Relaxed structures from a DFT study of these cases:
- the reaction N-H* + SiMe3(NEt2) → N-SiMe3* + HNEt2 (SiMe3(NEt2) = (diethylamino)trimethylsilane) on amorphous Si3N4 with 4.3 NH2 and 4.3 NH per nm²
- (diethylamino)trimethylsilane adsorbed on amorphous Si3N4 with 4.3 NH2 and 4.3 NH per nm²

They can include metastable forms and reference structures, such as a clean host or a free molecule. Learned potentials proposed many of the starting structures, and made any amorphous part.

A slab (C7H47N47Si32), relaxed in r2SCAN+rVV10 with the first 39 atoms held:
133
Lattice="10.7284 0 0 0.5929 10.8538 0 0 0 30" pbc="T T F"
H 2.188 4.547 6
H 5.754 2.33 6.18
H 10.494 4.26 6.169
H 3.997 7.335 6.398
H 6.981 8.052 6.418
H 3.483 2.948 6.589
H 6.258 10.457 6.727
H 5.228 4.858 6.786
Si 1.007 4.578 6.898
H 1.956 8.568 7.009
H 10.335 1.802 7.178
N 3.734 6.919 7.282
Si 5.192 1.868 7.478
N 3.711 2.662 7.536
N 8.811 6.255 7.483
H 2.967 10.382 7.474
N 5.474 0.144 7.553
H 8.732 0.884 7.606
H 11.187 8.916 7.608
N 0.959 6.191 7.706
Si 7.428 7.49 7.714
N 8.138 0.096 7.828
Si 4.791 5.75 7.882
Si 2.231 7.385 7.867
N 10.335 8.554 8.019
N 1.193 3.546 8.276
Si 10.277 6.88 8.401
N 3.258 10.443 8.433
Si 10.619 2.415 8.501
N 6.178 6.616 8.522
Si 6.696 0.455 8.708
N 6.376 2.136 8.84
Si 2.89 3.427 8.774
Si 9.291 9.658 8.783
Si 8.696 4.95 8.914
N 7.897 8.588 8.904
N 9.094 3.269 8.985
N 3.942 4.813 9.137
N 2.371 7.853 9.543
Si 2.255 0.798 9.612
N 0.535 1.136 9.561
Si 3.482 9.262 9.635
Si 7.5 3.027 9.839
N 9.8 5.965 9.784
N 7.275 4.739 9.895
N 3.071 2.263 9.999
N 4.979 8.646 10.033
Si 6.642 8.911 10.037
Si 6.422 6.199 10.215
N 7.098 10.528 10.342
N 9.644 10.523 10.32
Si 3.919 5.096 10.823
N 3.41 10.564 10.808
Si 10.528 0.267 10.908
Si 1.961 7.067 11.112
N 7.039 7.585 11.085
N 5.007 6.284 11.236
N 2.296 5.342 11.288
Si 10.021 5.749 11.445
N 7.799 2.45 11.458
Si 8.418 10.336 11.507
Si 3.655 2.454 11.62
N 4.641 3.791 11.59
Si 4.714 7.936 11.636
N 0.952 9.669 11.613
N 10.509 4.115 11.807
N 11.101 7.051 11.768
N 4.736 1.267 12.235
N 3.036 7.987 12.158
N 10.506 1.353 12.283
Si 9.446 2.756 12.281
Si 4.37 10.705 12.25
Si 1.429 4.245 12.378
Si 10.614 8.573 12.43
N 8.931 8.857 12.375
Si 6.451 1.774 12.534
H 5.114 4.017 12.46
N 8.721 6.023 12.521
N 2.231 2.713 12.59
Si 7.882 7.497 12.558
N 5.283 9.28 12.614
Si 2.131 9.357 12.839
N 7.385 0.391 12.901
H 8.507 5.273 13.168
Si 1.307 1.402 13.277
N 2.943 10.808 13.319
H 5.38 9.106 13.607
H 7.748 10.629 13.67
N 6.204 2.893 13.808
N 9.043 3.212 13.916
N 0.843 8.813 13.883
N 1.311 4.856 14.009
N 6.957 7.433 14.007
H 0.925 5.791 14.07
H 6.997 3.386 14.195
H 9.828 3.707 14.33
H 5.431 2.766 14.44
H 8.811 2.432 14.521
H 2.188 4.843 14.518
H 7.123 6.613 14.573
H 0.946 8.146 14.635
H 6.878 8.241 14.62
N 1.009 1.78 14.919
H 0.811 2.747 15.134
H 4.551 7.8 15.093
H 4.879 10.643 15.1
H 8.517 0.254 15.318
H 5.815 0.618 15.27
H 0.419 1.155 15.45
H 9.158 8.154 15.624
C 5.076 0.03 15.817
H 3.575 9.108 15.789
C 4.225 8.263 16.027
N 6.325 9.646 16.26
C 8.248 0.377 16.371
H 7.705 1.318 16.487
H 3.942 1.744 16.466
H 3.625 7.529 16.57
C 8.898 8.216 16.683
H 9.179 0.459 16.939
C 4.462 0.894 16.914
C 5.411 8.679 16.89
H 8.382 7.294 16.962
Si 7.899 9.757 17.035
H 5.998 7.786 17.134
H 9.828 8.255 17.257
H 3.718 0.342 17.491
H 5.22 1.27 17.605
H 5.03 9.06 17.85
C 7.734 9.924 18.897
H 7.203 10.834 19.184
H 7.195 9.079 19.332
H 8.721 9.954 19.366
